Relaxed point defects in TaTi2W2C5 (P63/mmc)

Each is one defect in a periodic cell, named by the atoms that it adds and removes. Nearby atoms may have rearranged, and its site needn't be the most stable one. Unless it was free, the lattice is the bulk crystal's, which may come from another functional.

Mo in place of one Ta atom (C90MoTa17Ti36W36), relaxed in r2SCAN:
180
Lattice="-9.0101 0 0 4.505 -7.803 0 0 0 26.6881" pbc="T T T"
C -3.003 -5.202 0.002
C 0 -5.202 0.003
C 3.003 -5.202 0.002
C -4.505 -2.601 0.002
C -1.502 -2.601 0.002
C 1.502 -2.601 0.002
C -6.007 0 0.002
C -3.003 0 0.002
C 0 0 0.002
Ti -4.505 -6.071 1.268
Ti -1.502 -6.069 1.267
Ti 1.502 -6.069 1.267
Ti -6.007 -3.468 1.266
Ti -3.003 -3.468 1.266
Ti 0 -3.468 1.267
Ti -7.51 -0.866 1.268
Ti -4.505 -0.867 1.266
Ti -1.5 -0.866 1.268
C -3.006 -6.937 2.543
C 0 -6.935 2.539
C 3.006 -6.937 2.543
C -4.505 -4.337 2.538
C -1.501 -4.335 2.539
C 1.501 -4.335 2.539
C -6.008 -1.733 2.538
C -3.002 -1.733 2.538
C 0 -1.731 2.543
W -6.003 -5.201 3.812
W -3.007 -5.201 3.812
W 0 -5.202 3.811
W -7.506 -2.598 3.812
W -4.505 -2.601 3.815
W -1.505 -2.598 3.812
W -6.008 -0.004 3.812
W -3.002 -0.004 3.812
W 0 0 3.824
C -3.012 -6.941 5.216
C 0 -6.937 5.205
C 3.012 -6.941 5.216
C -4.505 -4.333 5.199
C -1.503 -4.334 5.205
C 1.503 -4.334 5.205
C -6.005 -1.735 5.199
C -3.005 -1.735 5.199
C 0 -1.724 5.216
Ta -1.52 -7.8 6.672
Ta 1.52 -7.8 6.672
Ta -3.01 -5.22 6.672
Ta 0 -5.202 6.672
Ta 3.01 -5.22 6.672
Ta -4.505 -2.601 6.672
Ta -1.49 -2.587 6.672
Ta 1.49 -2.587 6.672
Mo 0 0 6.672
C -3.012 -6.941 8.128
C 0 -6.937 8.139
C 3.012 -6.941 8.128
C -4.505 -4.333 8.145
C -1.503 -4.334 8.139
C 1.503 -4.334 8.139
C -6.005 -1.735 8.145
C -3.005 -1.735 8.145
C 0 -1.724 8.128
W -6.003 -5.201 9.532
W -3.007 -5.201 9.532
W 0 -5.202 9.533
W -7.506 -2.598 9.532
W -4.505 -2.601 9.529
W -1.505 -2.598 9.532
W -6.008 -0.004 9.532
W -3.002 -0.004 9.532
W 0 0 9.52
C -3.006 -6.937 10.801
C 0 -6.935 10.805
C 3.006 -6.937 10.801
C -4.505 -4.337 10.806
C -1.501 -4.335 10.805
C 1.501 -4.335 10.805
C -6.008 -1.733 10.806
C -3.002 -1.733 10.806
C 0 -1.731 10.801
Ti -4.505 -6.071 12.076
Ti -1.502 -6.069 12.077
Ti 1.502 -6.069 12.077
Ti -6.007 -3.468 12.078
Ti -3.003 -3.468 12.078
Ti 0 -3.468 12.077
Ti -7.51 -0.866 12.076
Ti -4.505 -0.867 12.078
Ti -1.5 -0.866 12.076
C -3.003 -5.202 13.342
C 0 -5.202 13.341
C 3.003 -5.202 13.342
C -4.505 -2.601 13.342
C -1.502 -2.601 13.342
C 1.502 -2.601 13.342
C -6.007 0 13.342
C -3.003 0 13.342
C 0 0 13.342
Ti -3.003 -6.936 14.61
Ti 0 -6.936 14.61
Ti 3.003 -6.936 14.61
Ti -4.505 -4.335 14.611
Ti -1.502 -4.335 14.61
Ti 1.502 -4.335 14.61
Ti -6.007 -1.734 14.611
Ti -3.003 -1.734 14.611
Ti 0 -1.734 14.61
C -4.505 -6.069 15.88
C -1.502 -6.069 15.88
C 1.502 -6.069 15.88
C -6.007 -3.468 15.88
C -3.003 -3.468 15.88
C 0 -3.468 15.88
C -7.508 -0.867 15.88
C -4.505 -0.867 15.88
C -1.502 -0.867 15.88
W -3.003 -5.202 17.153
W 0 -5.202 17.153
W 3.003 -5.202 17.153
W -4.505 -2.601 17.154
W -1.502 -2.601 17.153
W 1.502 -2.601 17.153
W -6.007 0 17.153
W -3.003 0 17.153
W 0 0 17.153
C -4.505 -6.069 18.542
C -1.502 -6.069 18.542
C 1.502 -6.069 18.542
C -6.007 -3.468 18.542
C -3.003 -3.468 18.542
C 0 -3.468 18.542
C -7.509 -0.867 18.542
C -4.505 -0.867 18.542
C -1.502 -0.867 18.542
Ta -3.003 -5.202 20.016
Ta 0 -5.202 20.016
Ta 3.003 -5.202 20.016
Ta -4.505 -2.601 20.016
Ta -1.502 -2.601 20.016
Ta 1.502 -2.601 20.016
Ta -6.007 0 20.016
Ta -3.003 0 20.016
Ta 0 0 20.016
C -4.505 -6.069 21.49
C -1.502 -6.069 21.49
C 1.502 -6.069 21.49
C -6.007 -3.468 21.49
C -3.003 -3.468 21.49
C 0 -3.468 21.49
C -7.509 -0.867 21.49
C -4.505 -0.867 21.49
C -1.502 -0.867 21.49
W -3.003 -5.202 22.879
W 0 -5.202 22.879
W 3.003 -5.202 22.879
W -4.505 -2.601 22.878
W -1.502 -2.601 22.879
W 1.502 -2.601 22.879
W -6.007 0 22.879
W -3.003 0 22.879
W 0 0 22.879
C -4.505 -6.069 24.152
C -1.502 -6.069 24.152
C 1.502 -6.069 24.152
C -6.007 -3.468 24.152
C -3.003 -3.468 24.152
C 0 -3.468 24.152
C -7.508 -0.867 24.152
C -4.505 -0.867 24.152
C -1.502 -0.867 24.152
Ti -3.003 -6.936 25.422
Ti 0 -6.936 25.422
Ti 3.003 -6.936 25.422
Ti -4.505 -4.335 25.421
Ti -1.502 -4.335 25.422
Ti 1.502 -4.335 25.422
Ti -6.007 -1.734 25.421
Ti -3.003 -1.734 25.421
Ti 0 -1.734 25.422
